Relaxed structures from a DFT study of the gas-phase oxidative addition MoCp(CO)(NO) + CH3CH2I → Mo(C2H5)CpI(CO)(NO)

They can include metastable forms and fragments. Learned potentials proposed many of the starting structures.

A free molecule (6 C, 5 H, 1 Mo, 1 N and 2 O atoms, singlet), relaxed in ωB97X-D3(BJ):
15
pbc="F F F"
Mo -0.849 -0.663 -0.007
C 1.292 0.137 -0.002
H 2.132 -0.488 0.298
C 0.507 0.966 0.856
H 0.615 1.043 1.938
C -0.418 1.708 0.052
H -1.132 2.45 0.407
C -0.196 1.331 -1.302
H -0.758 1.7 -2.162
C 0.852 0.377 -1.352
H 1.266 -0.077 -2.252
C -0.217 -2.502 -0.304
O 0.275 -3.538 -0.412
N -1.517 -1.111 1.569
O -1.852 -1.335 2.673

A free molecule (6 C, 5 H, 1 Mo, 1 N and 2 O atoms, triplet), relaxed in ωB97X-D3(BJ):
15
pbc="F F F"
Mo 0.864 -0.119 -0.264
C -0.704 0.48 1.436
H -0.371 0.769 2.433
C -0.995 -0.845 1.005
H -0.934 -1.746 1.614
C -1.403 -0.783 -0.361
H -1.708 -1.63 -0.976
C -1.363 0.579 -0.77
H -1.624 0.958 -1.758
C -0.923 1.361 0.337
H -0.804 2.445 0.351
C 2.482 1.064 -0.683
O 3.397 1.709 -0.921
N 1.779 -1.608 -0.615
O 2.307 -2.635 -0.828

A free molecule (8 C, 10 H, 1 I, 1 Mo, 1 N and 2 O atoms, singlet), relaxed in ωB97X-D3(BJ):
23
pbc="F F F"
Mo -0.199 0.231 -0.849
C 1.662 -0.517 0.179
H 2.425 -0.73 -0.587
H 2.029 0.38 0.701
C 1.565 -1.698 1.143
H 0.857 -1.517 1.968
H 2.545 -1.914 1.603
H 1.24 -2.624 0.643
C -1.565 -0.146 1.093
H -1.71 -1.135 1.524
C -2.365 0.464 0.104
H -3.227 0.018 -0.389
C -1.816 1.752 -0.194
H -2.204 2.453 -0.93
C -0.689 1.948 0.649
H -0.052 2.832 0.678
C -0.518 0.77 1.42
H 0.259 0.607 2.163
C 0.355 -1.61 -1.635
O 0.716 -2.608 -2.036
I -1.742 -0.22 -3.098
N 0.883 1.242 -1.803
O 1.55 2.022 -2.348

The reactants' complex (8 C, 10 H, 1 I, 1 Mo, 1 N and 2 O atoms, singlet), relaxed in ωB97X-D3(BJ):
23
pbc="F F F"
Mo -0.437 0.495 0.473
C -2.584 0.004 1.113
H -2.801 -0.75 1.868
C -2.558 -0.204 -0.309
H -2.718 -1.151 -0.823
C -2.31 1.049 -0.921
H -2.211 1.222 -1.993
C -2.192 2.043 0.09
H -2.027 3.108 -0.069
C -2.365 1.392 1.349
H -2.338 1.875 2.325
C 0.183 -1.298 0.963
O 0.475 -2.363 1.301
N 0.684 1.247 1.621
O 1.345 1.777 2.437
C 3.338 -1.169 -0.63
H 3.857 -2.141 -0.611
H 2.883 -1.007 0.358
H 4.086 -0.38 -0.798
C 2.286 -1.175 -1.721
H 2.712 -1.241 -2.731
H 1.539 -1.967 -1.588
I 1.151 0.635 -1.704

A free molecule (6 C, 5 H, 1 Mo, 1 N and 2 O atoms, singlet), relaxed in ωB97X-V:
15
pbc="F F F"
Mo -0.828 -0.642 -0.027
C 1.298 0.129 0.001
H 2.147 -0.488 0.297
C 0.51 0.953 0.864
H 0.621 1.027 1.947
C -0.426 1.688 0.066
H -1.143 2.428 0.424
C -0.211 1.309 -1.288
H -0.781 1.675 -2.145
C 0.846 0.366 -1.347
H 1.263 -0.08 -2.251
C -0.201 -2.491 -0.319
O 0.288 -3.529 -0.423
N -1.521 -1.073 1.548
O -1.862 -1.271 2.653
